Relaxed structures from a DFT study of the reaction Cu(acac)2 → Cu(acac)* + acac* (dissociative adsorption) on bare Rh(111)

They can include metastable forms and reference structures, such as a clean host or a free molecule. Learned potentials proposed many of the starting structures, and made any amorphous part.

A slab (C10CuH14O4Rh64, net moment 3 μB), relaxed in r2SCAN+rVV10 with the first 32 atoms held:
93
Lattice="10.7142 0 0 -5.3571 9.2788 0 0 0 25" pbc="T T F"
Rh 0 1.546 6
Rh 2.679 1.546 6
Rh 5.357 1.546 6
Rh 8.036 1.546 6
Rh -1.339 3.866 6
Rh 1.339 3.866 6
Rh 4.018 3.866 6
Rh 6.696 3.866 6
Rh -2.679 6.186 6
Rh 0 6.186 6
Rh 2.679 6.186 6
Rh 5.357 6.186 6
Rh -4.018 8.506 6
Rh -1.339 8.506 6
Rh 1.339 8.506 6
Rh 4.018 8.506 6
Rh 1.339 0.773 8.187
Rh 4.018 0.773 8.187
Rh 6.696 0.773 8.187
Rh 9.375 0.773 8.187
Rh 0 3.093 8.187
Rh 2.679 3.093 8.187
Rh 5.357 3.093 8.187
Rh 8.036 3.093 8.187
Rh -1.339 5.413 8.187
Rh 1.339 5.413 8.187
Rh 4.018 5.413 8.187
Rh 6.696 5.413 8.187
Rh -2.679 7.732 8.187
Rh 0 7.732 8.187
Rh 2.679 7.732 8.187
Rh 5.357 7.732 8.187
Rh 8.033 0.004 10.338
Rh 6.685 2.317 10.346
Rh 9.363 2.315 10.332
Rh 0.005 4.642 10.331
Rh 2.68 4.647 10.342
Rh 8.03 4.636 10.319
Rh -1.333 6.958 10.32
Rh -2.673 9.273 10.325
Rh 0.018 9.272 10.338
Rh 5.351 9.274 10.316
Rh 1.312 2.304 10.372
Rh 4.026 2.322 10.358
Rh 5.345 4.647 10.367
Rh 6.673 6.946 10.355
Rh 1.359 6.987 10.388
Rh 4.016 6.974 10.373
Rh 2.671 1.53 12.476
Rh 5.346 1.515 12.505
Rh 4.004 3.842 12.525
Rh -1.315 3.889 12.48
Rh 1.315 3.854 12.485
Rh 6.754 3.882 12.474
Rh -2.645 6.18 12.463
Rh 0.009 6.176 12.497
Rh 2.673 6.185 12.508
Rh -3.973 8.493 12.466
Rh -1.346 8.478 12.467
Rh 4.083 8.49 12.485
Rh 0.008 1.514 12.569
Rh 8.049 1.584 12.556
Rh 5.376 6.164 12.738
Rh 1.345 8.528 12.74
O 9.762 0.375 14.216
C 8.513 0.934 14.474
O 5.433 1.192 14.618
Cu 5.87 3.016 14.695
O 3.794 3.871 14.683
C 2.133 9.137 14.654
C 6.082 0.019 14.768
C 4.597 6.11 14.766
C 6.029 5.855 14.898
C 3.614 5.09 15.02
O 6.566 4.682 15.079
H -2.815 6.866 15.095
H 4.312 7.112 15.071
H -4.225 7.964 15.148
H 2.523 8.225 15.104
H -1.129 8.319 15.15
H -1.482 2.835 15.207
H 1.522 4.98 15.431
C -3.845 6.982 15.441
H 0.289 7.296 15.463
C -0.106 8.308 15.535
C 8.63 1.99 15.551
H 7.653 2.371 15.862
C 2.433 5.36 15.902
H 2.319 6.415 16.144
H 9.121 1.541 16.424
H -3.841 6.914 16.536
H -0.145 8.614 16.588
H 2.578 4.798 16.83

A slab (C10CuH14O4Rh64, net moment 2 μB), relaxed in r2SCAN+rVV10 with the first 32 atoms held:
93
Lattice="10.7142 0 0 -5.3571 9.2788 0 0 0 25" pbc="T T F"
Rh 0 1.546 6
Rh 2.679 1.546 6
Rh 5.357 1.546 6
Rh 8.036 1.546 6
Rh -1.339 3.866 6
Rh 1.339 3.866 6
Rh 4.018 3.866 6
Rh 6.696 3.866 6
Rh -2.679 6.186 6
Rh 0 6.186 6
Rh 2.679 6.186 6
Rh 5.357 6.186 6
Rh -4.018 8.506 6
Rh -1.339 8.506 6
Rh 1.339 8.506 6
Rh 4.018 8.506 6
Rh 1.339 0.773 8.187
Rh 4.018 0.773 8.187
Rh 6.696 0.773 8.187
Rh 9.375 0.773 8.187
Rh 0 3.093 8.187
Rh 2.679 3.093 8.187
Rh 5.357 3.093 8.187
Rh 8.036 3.093 8.187
Rh -1.339 5.413 8.187
Rh 1.339 5.413 8.187
Rh 4.018 5.413 8.187
Rh 6.696 5.413 8.187
Rh -2.679 7.732 8.187
Rh 0 7.732 8.187
Rh 2.679 7.732 8.187
Rh 5.357 7.732 8.187
Rh 0.001 4.642 10.319
Rh 2.673 4.639 10.334
Rh 5.352 4.631 10.32
Rh 8.032 4.629 10.319
Rh -4.022 6.97 10.333
Rh -1.339 6.965 10.314
Rh 4.017 6.978 10.339
Rh 0.002 0.004 10.356
Rh 2.674 0.014 10.35
Rh 5.363 0.008 10.364
Rh 1.317 2.312 10.351
Rh 4.005 2.309 10.367
Rh 6.68 2.299 10.362
Rh 9.382 2.302 10.356
Rh 1.34 6.979 10.356
Rh 2.676 9.275 10.35
Rh 2.657 1.572 12.515
Rh 8.06 1.563 12.469
Rh -1.346 3.883 12.475
Rh 1.332 3.913 12.472
Rh 4.022 3.897 12.48
Rh 6.699 3.891 12.474
Rh -2.671 6.154 12.474
Rh -0.009 6.179 12.472
Rh 2.685 6.192 12.491
Rh 5.353 6.162 12.477
Rh -3.992 8.444 12.514
Rh -1.339 8.466 12.454
Rh 4.024 8.482 12.513
Rh 1.325 8.501 12.643
Rh -0.005 1.551 12.738
Rh 5.362 1.574 12.657
O 2.18 1.656 14.598
O 4.864 1.494 14.73
C 0.865 1.897 14.676
O -4.029 8.252 14.652
Cu 3.23 0.046 14.793
C -0.133 0.841 14.804
C 6.116 1.164 14.77
C 1.192 9.036 14.757
H 1.173 4.006 14.888
H 8.049 2.148 14.956
H 2.237 8.913 15.035
C 5.579 8.756 15.06
H 6.642 3.19 15.217
H 9.656 1.152 15.273
H -0.48 3.483 15.297
H 1.98 6.559 15.338
C 0.353 7.982 15.277
C 7.042 2.188 15.377
C 0.576 3.21 15.354
O -0.903 8.017 15.404
H 4.585 6.937 15.553
H 0.369 5.908 15.753
C 1.033 6.766 15.839
C 4.787 7.91 16.01
H 3.853 8.378 16.315
H 0.885 3.145 16.404
H 7.108 1.996 16.457
H 1.226 6.941 16.904
H 5.4 7.729 16.899

A slab (C10CuH14O4Rh64, net moment 2 μB), relaxed in r2SCAN+rVV10 with the first 32 atoms held:
93
Lattice="10.7142 0 0 -5.3571 9.2788 0 0 0 25" pbc="T T F"
Rh 0 1.546 6
Rh 2.679 1.546 6
Rh 5.357 1.546 6
Rh 8.036 1.546 6
Rh -1.339 3.866 6
Rh 1.339 3.866 6
Rh 4.018 3.866 6
Rh 6.696 3.866 6
Rh -2.679 6.186 6
Rh 0 6.186 6
Rh 2.679 6.186 6
Rh 5.357 6.186 6
Rh -4.018 8.506 6
Rh -1.339 8.506 6
Rh 1.339 8.506 6
Rh 4.018 8.506 6
Rh 1.339 0.773 8.187
Rh 4.018 0.773 8.187
Rh 6.696 0.773 8.187
Rh 9.375 0.773 8.187
Rh 0 3.093 8.187
Rh 2.679 3.093 8.187
Rh 5.357 3.093 8.187
Rh 8.036 3.093 8.187
Rh -1.339 5.413 8.187
Rh 1.339 5.413 8.187
Rh 4.018 5.413 8.187
Rh 6.696 5.413 8.187
Rh -2.679 7.732 8.187
Rh 0 7.732 8.187
Rh 2.679 7.732 8.187
Rh 5.357 7.732 8.187
Rh 2.677 0.003 10.349
Rh 8.031 0.009 10.32
Rh -1.337 2.325 10.334
Rh 0.002 4.637 10.319
Rh 2.684 4.635 10.314
Rh 5.371 4.635 10.349
Rh 1.332 6.967 10.319
Rh 4.029 6.957 10.333
Rh -5.341 9.271 10.339
Rh 5.349 0.024 10.361
Rh 1.356 2.309 10.356
Rh 4.023 2.31 10.366
Rh 6.694 2.336 10.368
Rh -2.674 4.662 10.352
Rh -4.016 6.954 10.356
Rh -1.359 6.962 10.357
Rh 0.003 1.538 12.492
Rh 8.06 1.528 12.48
Rh -1.295 3.849 12.474
Rh 1.338 3.878 12.471
Rh 3.984 3.886 12.455
Rh 6.729 3.872 12.514
Rh 0.016 6.183 12.476
Rh 2.647 6.196 12.474
Rh 5.291 6.193 12.513
Rh -4.041 8.513 12.509
Rh -1.338 8.476 12.469
Rh 1.36 8.49 12.472
Rh 4.001 8.521 12.476
Rh 2.682 1.561 12.643
Rh 5.378 1.527 12.66
Rh -2.673 6.189 12.741
O 7.042 4.237 14.598
O 5.56 1.994 14.735
C -2.811 5.258 14.68
O 5.139 6.304 14.655
C 4.648 1.073 14.767
C 3.213 1.402 14.754
Cu 5.124 4.124 14.795
C -3.23 6.649 14.806
H -1.136 3.942 14.898
H 2.584 0.558 15.033
H -0.831 8.186 14.969
C 6.123 7.019 15.058
H 0.78 8.88 15.211
C 2.718 2.655 15.273
H -0.767 5.637 15.304
H -2.501 7.298 15.275
H 0.678 1.944 15.351
O 3.374 3.727 15.396
C -1.529 4.857 15.361
C -0.287 9.039 15.379
H 5.022 8.776 15.537
H 0.909 3.673 15.739
C 1.327 2.673 15.839
C 5.78 8.135 15.996
H -4.068 8.727 16.287
H -1.742 4.624 16.412
H -0.475 9.088 16.46
H 1.387 2.436 16.907
H 5.332 7.7 16.895

A slab (C10CuH14O4Rh64, net moment 1.3 μB), relaxed in r2SCAN+rVV10 with the first 32 atoms held:
93
Lattice="10.7142 0 0 -5.3571 9.2788 0 0 0 25" pbc="T T F"
Rh 0 1.546 6
Rh 2.679 1.546 6
Rh 5.357 1.546 6
Rh 8.036 1.546 6
Rh -1.339 3.866 6
Rh 1.339 3.866 6
Rh 4.018 3.866 6
Rh 6.696 3.866 6
Rh -2.679 6.186 6
Rh 0 6.186 6
Rh 2.679 6.186 6
Rh 5.357 6.186 6
Rh -4.018 8.506 6
Rh -1.339 8.506 6
Rh 1.339 8.506 6
Rh 4.018 8.506 6
Rh 1.339 0.773 8.187
Rh 4.018 0.773 8.187
Rh 6.696 0.773 8.187
Rh 9.375 0.773 8.187
Rh 0 3.093 8.187
Rh 2.679 3.093 8.187
Rh 5.357 3.093 8.187
Rh 8.036 3.093 8.187
Rh -1.339 5.413 8.187
Rh 1.339 5.413 8.187
Rh 4.018 5.413 8.187
Rh 6.696 5.413 8.187
Rh -2.679 7.732 8.187
Rh 0 7.732 8.187
Rh 2.679 7.732 8.187
Rh 5.357 7.732 8.187
Rh 8.036 0 10.338
Rh -1.331 2.309 10.349
Rh 6.7 2.313 10.337
Rh -2.675 4.636 10.335
Rh -0.006 4.643 10.326
Rh 2.676 4.633 10.327
Rh 5.355 4.636 10.325
Rh -4.016 6.963 10.324
Rh 1.336 6.963 10.322
Rh -2.677 9.275 10.344
Rh 5.357 0.006 10.363
Rh 1.326 2.301 10.354
Rh 4.034 2.301 10.359
Rh -1.338 6.979 10.36
Rh 4.019 6.97 10.353
Rh 5.341 9.268 10.38
Rh 2.644 1.565 12.461
Rh 8.028 1.562 12.463
Rh -1.341 3.877 12.491
Rh 1.326 3.875 12.484
Rh 4.005 3.897 12.474
Rh 6.703 3.889 12.485
Rh -2.669 6.179 12.49
Rh 0.005 6.177 12.487
Rh 2.667 6.161 12.482
Rh 5.372 6.153 12.474
Rh -3.979 8.482 12.469
Rh 1.349 8.481 12.469
Rh -0.018 1.548 12.643
Rh -1.318 8.505 12.648
Rh 5.329 1.595 12.653
Rh 4.044 8.458 12.659
Cu 7.35 0.385 14.708
C -0.158 0.966 14.741
C 4.565 1.215 14.719
O 5.831 1.574 14.732
O 3.514 8.474 14.738
C 4.78 8.834 14.726
C -1.211 9.084 14.741
H 0.886 1.074 15.032
H 2.618 2.135 14.984
H -3.984 7.921 15.002
H -2.258 8.986 15.027
H 3.994 3.247 15.129
H 5.358 6.801 15.115
C 3.646 2.234 15.342
H -1.854 6.526 15.294
C 5.699 7.813 15.345
C -1.007 1.974 15.354
H 0.642 3.392 15.416
H -0.993 4.089 15.407
C -0.375 8.094 15.409
O 8.493 1.829 15.602
O 0.844 8.224 15.626
C -0.378 3.269 15.783
C -1.062 6.877 15.96
H -0.328 6.091 16.12
H 3.654 2.077 16.429
H 5.675 7.954 16.434
H -0.394 3.318 16.877
H -1.512 7.136 16.924
